Relaxed structures from a DFT study of these cases:
- Au (Fm-3m)
- pseudomorphic Au on Pd(110)

They can include metastable forms and reference structures, such as a clean host or a free molecule. Learned potentials proposed many of the starting structures, and made any amorphous part.

Whole layers (AuPd11, net moment 4.5 μB), relaxed in r2SCAN+rVV10 with the first 3 atoms held:
12
Lattice="2.7509 0 0 0 3.8904 0 0 0 35.8" pbc="T T F"
Pd 0 0 2
Pd 1.375 1.945 3.376
Pd 0 0 4.751
Pd 1.375 1.945 6.139
Pd 0 0 7.505
Pd 1.375 1.945 8.889
Pd 0 0 10.26
Pd 1.375 1.945 11.64
Pd 0 0 13.018
Pd 1.375 1.945 14.392
Pd 0 0 15.815
Au 1.375 1.945 17.222

Whole layers (AuPd11), relaxed in PBEsol with the first 3 atoms held:
12
Lattice="2.7403 0 0 0 3.8754 0 0 0 35.6618" pbc="T T F"
Pd 0 0 1.992
Pd 1.37 1.938 3.362
Pd 0 0 4.733
Pd 1.37 1.938 6.11
Pd 0 0 7.473
Pd 1.37 1.938 8.847
Pd 0 0 10.212
Pd 1.37 1.938 11.585
Pd 0 0 12.956
Pd 1.37 1.938 14.324
Pd 0 0 15.738
Au 1.37 1.938 17.128

Whole layers (AuPd11), relaxed in rev-vdW-DF2 with the first 3 atoms held:
12
Lattice="2.769 0 0 0 3.916 0 0 0 36.0356" pbc="T T F"
Pd 0 0 2.013
Pd 1.385 1.958 3.398
Pd 0 0 4.782
Pd 1.385 1.958 6.176
Pd 0 0 7.552
Pd 1.385 1.958 8.941
Pd 0 0 10.32
Pd 1.385 1.958 11.707
Pd 0 0 13.092
Pd 1.385 1.958 14.477
Pd 0 0 15.901
Au 1.385 1.958 17.324

Whole layers (AuPd11, net moment 3.2 μB), relaxed in RPBE with the first 3 atoms held:
12
Lattice="2.8144 0 0 0 3.9801 0 0 0 36.6255" pbc="T T F"
Pd 0 0 2.046
Pd 1.407 1.99 3.453
Pd 0 0 4.86
Pd 1.407 1.99 6.278
Pd 0 0 7.675
Pd 1.407 1.99 9.089
Pd 0 0 10.49
Pd 1.407 1.99 11.902
Pd 0 0 13.308
Pd 1.407 1.99 14.716
Pd 0 0 16.167
Au 1.407 1.99 17.607

Whole layers (Au2Pd11), relaxed in PBEsol with the first 3 atoms held:
13
Lattice="2.7403 0 0 0 3.8754 0 0 0 35.6618" pbc="T T F"
Pd 0 0 1.992
Pd 1.37 1.938 3.362
Pd 0 0 4.733
Pd 1.37 1.938 6.112
Pd 0 0 7.475
Pd 1.371 1.938 8.846
Pd 0.001 0 10.218
Pd 1.371 1.938 11.584
Pd 0.001 0 12.959
Pd 1.371 1.938 14.331
Pd 0.001 0 15.707
Au 1.371 1.938 17.185
Au 0.001 0 18.649

Whole layers (Au2Pd11), relaxed in rev-vdW-DF2 with the first 3 atoms held:
13
Lattice="2.769 0 0 0 3.916 0 0 0 36.0356" pbc="T T F"
Pd 0 0 2.013
Pd 1.385 1.958 3.398
Pd 0 0 4.782
Pd 1.385 1.958 6.177
Pd 0.001 0 7.554
Pd 1.386 1.958 8.939
Pd 0.002 0 10.325
Pd 1.387 1.958 11.706
Pd 0.003 0 13.095
Pd 1.387 1.958 14.482
Pd 0.003 0 15.874
Au 1.387 1.958 17.367
Au 0.003 0 18.872

Whole layers (Au2Pd11, net moment 3 μB), relaxed in RPBE with the first 3 atoms held:
13
Lattice="2.8144 0 0 0 3.9801 0 0 0 36.6255" pbc="T T F"
Pd 0 0 2.046
Pd 1.407 1.99 3.453
Pd 0 0 4.86
Pd 1.407 1.99 6.281
Pd 0 0 7.677
Pd 1.407 1.99 9.087
Pd 2.814 0 10.497
Pd 1.407 1.99 11.9
Pd 2.814 0 13.313
Pd 1.407 1.99 14.721
Pd 2.814 0 16.137
Au 1.407 1.99 17.653
Au 0 0 19.17

Whole layers (Au2Pd11, net moment 4.4 μB), relaxed in r2SCAN+rVV10 with the first 3 atoms held:
13
Lattice="2.7509 0 0 0 3.8904 0 0 0 35.8" pbc="T T F"
Pd 0 0 2
Pd 1.375 1.945 3.376
Pd 0 0 4.751
Pd 1.375 1.945 6.142
Pd 2.751 0 7.508
Pd 1.375 1.945 8.889
Pd 2.75 0 10.269
Pd 1.375 1.945 11.641
Pd 2.75 0 13.024
Pd 1.374 1.945 14.401
Pd 2.75 0 15.787
Au 1.374 1.945 17.274
Au 2.75 0 18.759

Whole layers (Au2Pd11, net moment 4.4 μB), relaxed in r2SCAN+rVV10 with the first 3 atoms held:
13
Lattice="2.7509 0 0 0 3.8904 0 0 0 35.8" pbc="T T F"
Pd 0 0 2
Pd 1.375 1.945 3.376
Pd 0 0 4.751
Pd 1.375 1.945 6.142
Pd 0 0 7.508
Pd 1.375 1.945 8.888
Pd 0 0 10.268
Pd 1.375 1.945 11.642
Pd 0 0 13.022
Pd 1.375 1.945 14.401
Pd 0 0 15.803
Au 1.375 1.945 17.231
Au 1.375 0 19.091

Whole layers (Au2Pd11, net moment 4.5 μB), relaxed in r2SCAN+rVV10 with the first 3 atoms held:
13
Lattice="2.7509 0 0 0 3.8904 0 0 0 35.8" pbc="T T F"
Pd 0 0 2
Pd 1.375 1.945 3.376
Pd 0 0 4.751
Pd 1.375 1.945 6.142
Pd 0 0 7.508
Pd 1.375 1.945 8.891
Pd 0 0 10.266
Pd 1.375 1.945 11.647
Pd 0 0 13.017
Pd 1.375 1.945 14.424
Pd 0 0 15.734
Au 0 1.945 17.527
Au 1.375 0 18.953

Whole layers (Au2Pd11, net moment 4.6 μB), relaxed in r2SCAN+rVV10 with the first 3 atoms held:
13
Lattice="2.7509 0 0 0 3.8904 0 0 0 35.8" pbc="T T F"
Pd 0 0 2
Pd 1.375 1.945 3.376
Pd 0 0 4.751
Pd 1.375 1.945 6.141
Pd 0 0 7.507
Pd 1.375 1.945 8.889
Pd 0 0 10.264
Pd 1.375 1.945 11.646
Pd 0 0 13.011
Pd 1.375 1.945 14.43
Pd 0 0 15.732
Au 0 1.945 17.498
Au 0 0 19.35

Whole layers (Au3Pd11), relaxed in PBEsol with the first 3 atoms held:
14
Lattice="2.7403 0 0 0 3.8754 0 0 0 35.6618" pbc="T T F"
Pd 0 0 1.992
Pd 1.37 1.938 3.362
Pd 0 0 4.733
Pd 1.37 1.938 6.111
Pd 2.74 0 7.472
Pd 1.369 1.938 8.848
Pd 2.739 0 10.213
Pd 1.369 1.938 11.584
Pd 2.738 0 12.959
Pd 1.368 1.938 14.326
Pd 2.738 0 15.716
Au 1.368 1.938 17.158
Au 2.738 0 18.752
Au 1.368 1.938 20.232

Whole layers (Au3Pd11), relaxed in rev-vdW-DF2 with the first 3 atoms held:
14
Lattice="2.769 0 0 0 3.916 0 0 0 36.0356" pbc="T T F"
Pd 0 0 2.013
Pd 1.385 1.958 3.398
Pd 0 0 4.782
Pd 1.385 1.958 6.176
Pd 0.001 0 7.551
Pd 1.386 1.958 8.941
Pd 0.002 0 10.32
Pd 1.386 1.958 11.706
Pd 0.002 0 13.095
Pd 1.387 1.958 14.476
Pd 0.002 0 15.882
Au 1.387 1.958 17.34
Au 0.002 0 18.957
Au 1.387 1.958 20.481

Whole layers (Au3Pd11, net moment 3 μB), relaxed in RPBE with the first 3 atoms held:
14
Lattice="2.8144 0 0 0 3.9801 0 0 0 36.6255" pbc="T T F"
Pd 0 0 2.046
Pd 1.407 1.99 3.453
Pd 0 0 4.86
Pd 1.407 1.99 6.279
Pd 0.001 0 7.674
Pd 1.408 1.99 9.089
Pd 0.001 0 10.491
Pd 1.409 1.99 11.9
Pd 0.002 0 13.312
Pd 1.409 1.99 14.717
Pd 0.002 0 16.148
Au 1.41 1.99 17.624
Au 0.002 0 19.271
Au 1.41 1.99 20.809

Whole layers (Au3Pd11, net moment 4.4 μB), relaxed in r2SCAN+rVV10 with the first 3 atoms held:
14
Lattice="2.7509 0 0 0 3.8904 0 0 0 35.8" pbc="T T F"
Pd 0 0 2
Pd 1.375 1.945 3.376
Pd 0 0 4.751
Pd 1.375 1.945 6.14
Pd 0 0 7.503
Pd 1.375 1.945 8.888
Pd 0 0 10.262
Pd 1.375 1.945 11.636
Pd 0 0 13.022
Pd 1.375 1.945 14.389
Pd 0 0 15.797
Au 1.375 1.945 17.224
Au 1.375 0 19.084
Au 1.375 1.945 20.932

Whole layers (Au3Pd11, net moment 4.3 μB), relaxed in r2SCAN+rVV10 with the first 3 atoms held:
14
Lattice="2.7509 0 0 0 3.8904 0 0 0 35.8" pbc="T T F"
Pd 0 0 2
Pd 1.375 1.945 3.376
Pd 0 0 4.751
Pd 1.376 1.945 6.139
Pd 0.001 0 7.504
Pd 1.376 1.945 8.889
Pd 0.001 0 10.261
Pd 1.376 1.945 11.639
Pd 0 0 13.021
Pd 1.376 1.945 14.393
Pd 0.001 0 15.796
Au 1.378 1.945 17.241
Au 0.003 0 18.848
Au 1.379 1.945 20.35

Whole layers (Au3Pd11, net moment 4.4 μB), relaxed in r2SCAN+rVV10 with the first 3 atoms held:
14
Lattice="2.7509 0 0 0 3.8904 0 0 0 35.8" pbc="T T F"
Pd 0 0 2
Pd 1.375 1.945 3.376
Pd 0 0 4.751
Pd 1.375 1.945 6.14
Pd 0 0 7.503
Pd 1.375 1.945 8.889
Pd 0 0 10.261
Pd 1.375 1.945 11.641
Pd 0 0 13.013
Pd 1.375 1.945 14.423
Pd 0 0 15.727
Au 0 1.945 17.514
Au 1.375 0 19.022
Au 1.375 1.945 20.902

Whole layers (Au3Pd11, net moment 4.4 μB), relaxed in r2SCAN+rVV10 with the first 3 atoms held:
14
Lattice="2.7509 0 0 0 3.8904 0 0 0 35.8" pbc="T T F"
Pd 0 0 2
Pd 1.375 1.945 3.376
Pd 0 0 4.751
Pd 1.375 1.945 6.14
Pd 0 0 7.503
Pd 1.375 1.945 8.89
Pd 0 0 10.261
Pd 1.375 1.945 11.642
Pd 0 0 13.012
Pd 1.375 1.945 14.431
Pd 0 0 15.72
Au 0 1.945 17.496
Au 0 0 19.386
Au 1.375 1.945 20.838

Whole layers (Au3Pd11, net moment 4.4 μB), relaxed in r2SCAN+rVV10 with the first 3 atoms held:
14
Lattice="2.7509 0 0 0 3.8904 0 0 0 35.8" pbc="T T F"
Pd 0 0 2
Pd 1.375 1.945 3.376
Pd 0 0 4.751
Pd 1.375 1.945 6.14
Pd 0 0 7.503
Pd 1.375 1.945 8.889
Pd 0 0 10.261
Pd 1.375 1.945 11.642
Pd 0 0 13.013
Pd 1.375 1.945 14.428
Pd 0 0 15.72
Au 0 1.945 17.487
Au 0 0 19.335
Au 0 1.945 21.185

Whole layers (AuPd11, net moment 4.3 μB), relaxed in r2SCAN+rVV10 with the first 3 atoms held:
12
Lattice="2.7509 0 0 0 3.8904 0 0 0 35.8" pbc="T T F"
Pd 0 0 2
Pd 1.375 1.945 3.376
Pd 0 0 4.751
Pd 1.375 1.945 6.14
Pd 0 0 7.507
Pd 1.375 1.945 8.888
Pd 0 0 10.262
Pd 1.375 1.945 11.646
Pd 0 0 13.014
Pd 1.375 1.945 14.402
Au 0 0 15.89
Pd 1.375 1.945 17.219

Whole layers (AuPd11), relaxed in PBEsol with the first 3 atoms held:
12
Lattice="2.7403 0 0 0 3.8754 0 0 0 35.6618" pbc="T T F"
Pd 0 0 1.992
Pd 1.37 1.938 3.362
Pd 0 0 4.733
Pd 1.37 1.938 6.111
Pd 0 0 7.475
Pd 1.37 1.938 8.848
Pd 0 0 10.215
Pd 1.37 1.938 11.592
Pd 0 0 12.955
Pd 1.37 1.938 14.333
Au 0 0 15.811
Pd 1.37 1.938 17.123

Whole layers (AuPd11), relaxed in rev-vdW-DF2 with the first 3 atoms held:
12
Lattice="2.769 0 0 0 3.916 0 0 0 36.0356" pbc="T T F"
Pd 0 0 2.013
Pd 1.385 1.958 3.398
Pd 0 0 4.782
Pd 1.385 1.958 6.176
Pd 0 0 7.553
Pd 1.385 1.958 8.94
Pd 0 0 10.322
Pd 1.385 1.958 11.713
Pd 0 0 13.09
Pd 1.385 1.958 14.483
Au 0.001 0 15.978
Pd 1.385 1.958 17.317

Whole layers (AuPd11, net moment 3 μB), relaxed in RPBE with the first 3 atoms held:
12
Lattice="2.8144 0 0 0 3.9801 0 0 0 36.6255" pbc="T T F"
Pd 0 0 2.046
Pd 1.407 1.99 3.453
Pd 0 0 4.86
Pd 1.407 1.99 6.28
Pd 0 0 7.678
Pd 1.407 1.99 9.089
Pd 0 0 10.494
Pd 1.407 1.99 11.909
Pd 0 0 13.307
Pd 1.407 1.99 14.727
Au 0 0 16.246
Pd 1.407 1.99 17.596
